Relaxed structures from a DFT study of Mo(CH3C(O)CC(CH3)O)(acac) adsorbed on Mo(110)

They can include metastable forms and reference structures, such as a clean host or a free molecule. Learned potentials proposed many of the starting structures, and made any amorphous part.

A slab (C10H13Mo101O4), relaxed in rev-vdW-DF2 with the first 50 atoms held:
128
Lattice="13.6343 0 0 -4.5448 12.8545 0 0 0 25" pbc="T T F"
Mo 0 0 6
Mo 2.727 0 6
Mo 5.454 0 6
Mo 8.181 0 6
Mo 10.907 0 6
Mo -0.909 2.571 6
Mo 1.818 2.571 6
Mo 4.545 2.571 6
Mo 7.272 2.571 6
Mo 9.998 2.571 6
Mo -1.818 5.142 6
Mo 0.909 5.142 6
Mo 3.636 5.142 6
Mo 6.363 5.142 6
Mo 9.089 5.142 6
Mo -2.727 7.713 6
Mo 0 7.713 6
Mo 2.727 7.713 6
Mo 5.454 7.713 6
Mo 8.181 7.713 6
Mo -3.636 10.284 6
Mo -0.909 10.284 6
Mo 1.818 10.284 6
Mo 4.545 10.284 6
Mo 7.272 10.284 6
Mo 0.909 1.286 8.226
Mo 3.636 1.286 8.226
Mo 6.363 1.286 8.226
Mo 9.089 1.286 8.226
Mo 11.816 1.286 8.226
Mo 0 3.856 8.226
Mo 2.727 3.856 8.226
Mo 5.454 3.856 8.226
Mo 8.181 3.856 8.226
Mo 10.907 3.856 8.226
Mo -0.909 6.427 8.226
Mo 1.818 6.427 8.226
Mo 4.545 6.427 8.226
Mo 7.272 6.427 8.226
Mo 9.999 6.427 8.226
Mo -1.818 8.998 8.226
Mo 0.909 8.998 8.226
Mo 3.636 8.998 8.226
Mo 6.363 8.998 8.226
Mo 9.089 8.998 8.226
Mo -2.727 11.569 8.226
Mo 0 11.569 8.226
Mo 2.727 11.569 8.226
Mo 5.454 11.569 8.226
Mo 8.181 11.569 8.226
Mo 0.022 0.018 10.417
Mo 2.765 0.017 10.419
Mo 5.452 0.002 10.446
Mo 5.439 7.71 10.437
Mo 10.899 7.715 10.442
Mo 10 10.268 10.44
Mo 1.817 2.579 10.455
Mo 4.549 2.588 10.46
Mo 7.27 2.566 10.459
Mo 10 2.563 10.456
Mo 12.717 2.565 10.461
Mo -1.812 5.144 10.454
Mo 0.91 5.136 10.454
Mo 3.637 5.146 10.457
Mo 6.368 5.141 10.469
Mo 9.092 5.139 10.452
Mo -0.016 7.723 10.471
Mo 2.717 7.725 10.455
Mo 8.15 7.713 10.467
Mo -0.907 10.274 10.478
Mo 1.798 10.29 10.478
Mo 4.558 10.282 10.475
Mo 7.288 10.282 10.476
Mo 3.632 12.844 10.454
Mo 6.381 12.838 10.472
Mo 0.913 1.315 12.57
Mo 3.631 1.298 12.561
Mo 6.363 1.29 12.583
Mo 9.082 1.275 12.578
Mo 11.801 1.265 12.611
Mo 0 3.848 12.599
Mo 8.181 3.845 12.604
Mo 10.903 3.837 12.595
Mo 2.734 3.873 12.609
Mo 5.453 3.858 12.6
Mo -0.911 6.395 12.569
Mo 1.819 6.398 12.564
Mo 4.551 6.446 12.585
Mo 7.267 6.407 12.579
Mo 10.008 6.391 12.572
Mo 3.634 8.989 12.569
Mo -2.737 11.61 12.567
Mo 2.74 11.575 12.578
Mo 9.158 8.907 12.671
Mo -1.851 8.981 12.748
Mo 0.867 9.002 12.693
Mo 6.397 9.047 12.727
Mo 5.415 11.536 12.666
Mo -0.004 11.599 12.732
Mo 8.194 11.61 12.664
C 6.888 10.677 14.211
H 1.411 8.303 14.526
O 8.763 9.105 14.679
C 7.32 9.296 14.667
C -0.306 9.834 14.675
Mo -3.408 10.572 14.739
O -1.637 9.371 14.798
C 7.506 11.824 14.885
C -0.043 11.245 15.031
H 10.248 0.141 15.202
C 0.69 8.846 15.251
H 1.005 11.463 15.259
H 11.776 1.03 15.546
O 8.722 11.631 15.457
C 11.27 0.05 15.598
C -0.965 12.129 15.622
H 3.468 1.409 15.743
H 0.148 8.019 15.73
O -2.226 11.873 15.746
H 5.651 8.847 15.953
C 6.746 8.768 15.96
H 1.379 9.323 15.962
H 5.103 0.751 16.069
H 7.022 7.712 16.102
C 4.028 0.579 16.208
H 6.659 12.63 16.668
H 7.139 9.348 16.817
H 3.783 0.59 17.282

A slab (C10H13Mo101O4), relaxed in rev-vdW-DF2 with the first 50 atoms held:
128
Lattice="13.6343 0 0 -4.5448 12.8545 0 0 0 25" pbc="T T F"
Mo 0 0 6
Mo 2.727 0 6
Mo 5.454 0 6
Mo 8.181 0 6
Mo 10.907 0 6
Mo -0.909 2.571 6
Mo 1.818 2.571 6
Mo 4.545 2.571 6
Mo 7.272 2.571 6
Mo 9.998 2.571 6
Mo -1.818 5.142 6
Mo 0.909 5.142 6
Mo 3.636 5.142 6
Mo 6.363 5.142 6
Mo 9.089 5.142 6
Mo -2.727 7.713 6
Mo 0 7.713 6
Mo 2.727 7.713 6
Mo 5.454 7.713 6
Mo 8.181 7.713 6
Mo -3.636 10.284 6
Mo -0.909 10.284 6
Mo 1.818 10.284 6
Mo 4.545 10.284 6
Mo 7.272 10.284 6
Mo 0.909 1.286 8.226
Mo 3.636 1.286 8.226
Mo 6.363 1.286 8.226
Mo 9.089 1.286 8.226
Mo 11.816 1.286 8.226
Mo 0 3.856 8.226
Mo 2.727 3.856 8.226
Mo 5.454 3.856 8.226
Mo 8.181 3.856 8.226
Mo 10.907 3.856 8.226
Mo -0.909 6.427 8.226
Mo 1.818 6.427 8.226
Mo 4.545 6.427 8.226
Mo 7.272 6.427 8.226
Mo 9.999 6.427 8.226
Mo -1.818 8.998 8.226
Mo 0.909 8.998 8.226
Mo 3.636 8.998 8.226
Mo 6.363 8.998 8.226
Mo 9.089 8.998 8.226
Mo -2.727 11.569 8.226
Mo 0 11.569 8.226
Mo 2.727 11.569 8.226
Mo 5.454 11.569 8.226
Mo 8.181 11.569 8.226
Mo 0.003 0.017 10.446
Mo 10.951 0.038 10.441
Mo -0.887 2.607 10.436
Mo 6.368 5.142 10.449
Mo 9.085 5.143 10.444
Mo -0.006 7.707 10.447
Mo 2.685 7.688 10.44
Mo 8.183 7.717 10.449
Mo 4.527 10.261 10.397
Mo 8.188 0.007 10.458
Mo 1.825 2.563 10.456
Mo 4.551 2.566 10.451
Mo 7.277 2.553 10.457
Mo 10.005 2.566 10.473
Mo 0.912 5.132 10.471
Mo 3.639 5.132 10.458
Mo 11.808 5.154 10.464
Mo -2.729 7.733 10.458
Mo 5.438 7.707 10.45
Mo -0.895 10.286 10.48
Mo 1.824 10.284 10.478
Mo 7.266 10.292 10.491
Mo 9.975 10.304 10.48
Mo -1.813 12.841 10.456
Mo 0.913 12.844 10.461
Mo 5.378 11.562 12.534
Mo 0.911 1.259 12.581
Mo 3.649 1.296 12.571
Mo 6.375 1.299 12.585
Mo 11.854 1.315 12.62
Mo 0.008 3.849 12.572
Mo 2.734 3.825 12.59
Mo 5.468 3.841 12.599
Mo 8.2 3.844 12.592
Mo 10.912 3.923 12.575
Mo -0.934 6.444 12.575
Mo 1.81 6.406 12.608
Mo 4.576 6.352 12.568
Mo 7.288 6.413 12.588
Mo 9.976 6.444 12.602
Mo 3.657 8.903 12.624
Mo -1.833 8.993 12.595
Mo 9.113 9.01 12.614
Mo -2.739 11.57 12.585
Mo 9.107 1.329 12.679
Mo 6.413 8.915 12.686
Mo 0.897 8.983 12.713
Mo 0.005 11.586 12.686
Mo 2.688 11.625 12.695
Mo 8.072 11.543 12.789
O 10.566 1.151 14.305
Mo 4.579 10.365 14.521
C 6.51 11.658 14.484
C 11.435 0.17 14.739
H 2.21 6.089 14.746
O 3.466 8.568 14.715
C 1.394 10.769 14.712
H -0.517 12.015 14.685
C 2.111 8.307 14.785
O 6.386 9.37 14.752
C 7.305 10.464 14.787
O 2.696 11.292 14.798
C 1.159 9.35 14.952
C 0.372 11.705 15.33
C 1.834 6.952 15.373
H 0.227 9.093 15.461
H 0.769 6.797 15.578
H 0.861 12.639 15.633
H 12.49 1.708 15.799
H 8.699 9.237 15.845
H 9.151 10.953 15.829
C 12.261 0.641 15.913
C 8.303 10.262 15.901
H 13.205 0.093 16.003
H -0.121 11.236 16.197
H 2.421 6.832 16.301
H 11.684 0.505 16.846
H 7.811 10.388 16.885

A slab (C10H13Mo101O4), relaxed in rev-vdW-DF2 with the first 50 atoms held:
128
Lattice="13.6343 0 0 -4.5448 12.8545 0 0 0 25" pbc="T T F"
Mo 0 0 6
Mo 2.727 0 6
Mo 5.454 0 6
Mo 8.181 0 6
Mo 10.907 0 6
Mo -0.909 2.571 6
Mo 1.818 2.571 6
Mo 4.545 2.571 6
Mo 7.272 2.571 6
Mo 9.998 2.571 6
Mo -1.818 5.142 6
Mo 0.909 5.142 6
Mo 3.636 5.142 6
Mo 6.363 5.142 6
Mo 9.089 5.142 6
Mo -2.727 7.713 6
Mo 0 7.713 6
Mo 2.727 7.713 6
Mo 5.454 7.713 6
Mo 8.181 7.713 6
Mo -3.636 10.284 6
Mo -0.909 10.284 6
Mo 1.818 10.284 6
Mo 4.545 10.284 6
Mo 7.272 10.284 6
Mo 0.909 1.286 8.226
Mo 3.636 1.286 8.226
Mo 6.363 1.286 8.226
Mo 9.089 1.286 8.226
Mo 11.816 1.286 8.226
Mo 0 3.856 8.226
Mo 2.727 3.856 8.226
Mo 5.454 3.856 8.226
Mo 8.181 3.856 8.226
Mo 10.907 3.856 8.226
Mo -0.909 6.427 8.226
Mo 1.818 6.427 8.226
Mo 4.545 6.427 8.226
Mo 7.272 6.427 8.226
Mo 9.999 6.427 8.226
Mo -1.818 8.998 8.226
Mo 0.909 8.998 8.226
Mo 3.636 8.998 8.226
Mo 6.363 8.998 8.226
Mo 9.089 8.998 8.226
Mo -2.727 11.569 8.226
Mo 0 11.569 8.226
Mo 2.727 11.569 8.226
Mo 5.454 11.569 8.226
Mo 8.181 11.569 8.226
Mo 1.845 2.584 10.442
Mo 4.569 2.592 10.413
Mo 0.921 5.159 10.45
Mo 3.65 5.163 10.435
Mo 4.526 10.263 10.437
Mo 3.617 12.831 10.42
Mo 6.334 12.842 10.435
Mo 9.061 12.831 10.439
Mo 5.447 0.004 10.451
Mo -0.874 2.596 10.459
Mo 7.283 2.56 10.455
Mo 9.974 2.587 10.469
Mo -1.812 5.127 10.49
Mo 6.371 5.148 10.451
Mo 9.095 5.146 10.458
Mo -0.013 7.703 10.457
Mo 2.723 7.717 10.466
Mo 5.457 7.711 10.469
Mo 8.186 7.723 10.461
Mo 10.904 7.712 10.459
Mo -0.914 10.276 10.457
Mo 1.804 10.278 10.456
Mo 7.249 10.277 10.464
Mo 9.99 10.295 10.491
Mo -1.805 12.841 10.488
Mo 11.772 1.389 12.486
Mo 5.456 3.86 12.548
Mo 0.943 1.174 12.569
Mo 6.376 1.275 12.618
Mo 2.662 3.801 12.641
Mo 8.149 3.886 12.603
Mo -0.901 6.394 12.608
Mo 4.517 6.402 12.578
Mo 7.274 6.436 12.599
Mo 10.002 6.42 12.604
Mo 1.801 6.46 12.586
Mo -1.836 8.993 12.61
Mo 0.883 8.981 12.6
Mo 3.648 9.003 12.577
Mo 6.373 8.975 12.597
Mo 9.072 9.018 12.599
Mo 0.037 11.522 12.62
Mo 2.709 11.546 12.557
Mo 8.997 1.246 12.729
Mo 3.771 1.262 12.729
Mo 10.799 3.879 12.687
Mo -2.628 11.525 12.69
Mo 5.494 11.619 12.658
Mo 8.169 11.61 12.73
Mo -0.015 3.883 12.78
C 2.35 2.238 14.071
O 1.448 0.076 14.386
O 11.203 2.185 14.416
Mo 13.121 1.206 14.512
C 2.662 0.895 14.606
C 1.618 3.406 14.637
C 9.956 1.546 14.73
C 6.398 11.869 14.747
C 9.917 0.079 14.765
O 0.219 3.165 14.783
O 7.785 12.178 14.776
H 4.483 12.596 15.308
H 6.787 9.86 15.448
H 9.138 3.361 15.566
H 5.09 10.382 15.643
H 3.205 4.445 15.676
C 6.135 10.714 15.697
C 9.225 2.293 15.823
C 2.139 4.214 15.801
H 1.579 5.157 15.89
C 3.239 0.674 15.975
H 8.212 1.892 15.962
H 4.136 1.293 16.112
H -1.025 12.474 16.109
H 2.006 3.646 16.741
H 6.361 11.02 16.736
H 2.504 0.94 16.759
H 9.772 2.209 16.782

A slab (C10H13Mo101O4), relaxed in rev-vdW-DF2 with the first 50 atoms held:
128
Lattice="13.6343 0 0 -4.5448 12.8545 0 0 0 25" pbc="T T F"
Mo 0 0 6
Mo 2.727 0 6
Mo 5.454 0 6
Mo 8.181 0 6
Mo 10.907 0 6
Mo -0.909 2.571 6
Mo 1.818 2.571 6
Mo 4.545 2.571 6
Mo 7.272 2.571 6
Mo 9.998 2.571 6
Mo -1.818 5.142 6
Mo 0.909 5.142 6
Mo 3.636 5.142 6
Mo 6.363 5.142 6
Mo 9.089 5.142 6
Mo -2.727 7.713 6
Mo 0 7.713 6
Mo 2.727 7.713 6
Mo 5.454 7.713 6
Mo 8.181 7.713 6
Mo -3.636 10.284 6
Mo -0.909 10.284 6
Mo 1.818 10.284 6
Mo 4.545 10.284 6
Mo 7.272 10.284 6
Mo 0.909 1.286 8.226
Mo 3.636 1.286 8.226
Mo 6.363 1.286 8.226
Mo 9.089 1.286 8.226
Mo 11.816 1.286 8.226
Mo 0 3.856 8.226
Mo 2.727 3.856 8.226
Mo 5.454 3.856 8.226
Mo 8.181 3.856 8.226
Mo 10.907 3.856 8.226
Mo -0.909 6.427 8.226
Mo 1.818 6.427 8.226
Mo 4.545 6.427 8.226
Mo 7.272 6.427 8.226
Mo 9.999 6.427 8.226
Mo -1.818 8.998 8.226
Mo 0.909 8.998 8.226
Mo 3.636 8.998 8.226
Mo 6.363 8.998 8.226
Mo 9.089 8.998 8.226
Mo -2.727 11.569 8.226
Mo 0 11.569 8.226
Mo 2.727 11.569 8.226
Mo 5.454 11.569 8.226
Mo 8.181 11.569 8.226
Mo 10.93 0.009 10.441
Mo -1.813 5.133 10.448
Mo 3.62 5.109 10.44
Mo 0.008 7.715 10.442
Mo 2.73 7.683 10.43
Mo 5.432 7.682 10.428
Mo 4.54 10.317 10.437
Mo 7.312 10.313 10.416
Mo 2.727 0.001 10.464
Mo 8.179 0 10.473
Mo -0.909 2.57 10.453
Mo 1.814 2.564 10.477
Mo 4.543 2.565 10.467
Mo 7.267 2.576 10.457
Mo 9.993 2.57 10.456
Mo 0.912 5.135 10.452
Mo 6.346 5.139 10.467
Mo 9.066 5.159 10.48
Mo -2.719 7.712 10.45
Mo 8.155 7.707 10.467
Mo -3.62 10.285 10.457
Mo -0.922 10.296 10.467
Mo 1.821 10.283 10.471
Mo -4.516 12.853 10.47
Mo 0.902 12.852 10.456
Mo 6.325 9.033 12.479
Mo 0.905 1.303 12.586
Mo 3.636 1.276 12.602
Mo 6.373 1.289 12.605
Mo 9.081 1.293 12.596
Mo 11.787 1.274 12.566
Mo 10.91 3.833 12.601
Mo -0.006 3.852 12.601
Mo 2.743 3.879 12.587
Mo 5.471 3.866 12.609
Mo 8.156 3.889 12.601
Mo -0.889 6.39 12.566
Mo 1.846 6.426 12.572
Mo 10.062 6.358 12.564
Mo 9.171 8.899 12.642
Mo 0.929 8.992 12.576
Mo 0.014 11.598 12.584
Mo 5.389 11.583 12.642
Mo 4.616 6.468 12.676
Mo -1.738 8.998 12.655
Mo 3.592 9.003 12.663
Mo 2.659 11.609 12.657
Mo 8.098 11.55 12.708
Mo -2.81 11.535 12.764
Mo 7.29 6.453 12.858
O 4.083 10.727 14.136
C 5.226 8.634 14.382
H -1.046 8.373 14.49
Mo 7.552 9.121 14.531
C 5.515 7.202 14.722
O 9.639 8.811 14.739
C -2.899 9.674 14.71
O 6.972 7.127 14.828
C 4.097 9.439 14.753
O 8.104 11.165 14.814
C 9.329 11.785 14.95
C -3.075 11.079 15.011
C -1.661 9.008 15.241
H 12.901 0.827 15.342
H 1.045 0.854 15.549
H -2.253 11.59 15.521
C 0.137 0.246 15.681
H -0.947 9.729 15.66
H 3.809 6.369 15.77
H 2.287 9.932 15.778
H 5.319 5.452 15.943
C 4.897 6.465 15.887
H -1.944 8.245 15.983
C 3.21 9.36 15.956
H 2.939 8.324 16.185
H 0.01 0.047 16.761
H 5.115 6.988 16.839
H 3.72 9.791 16.837
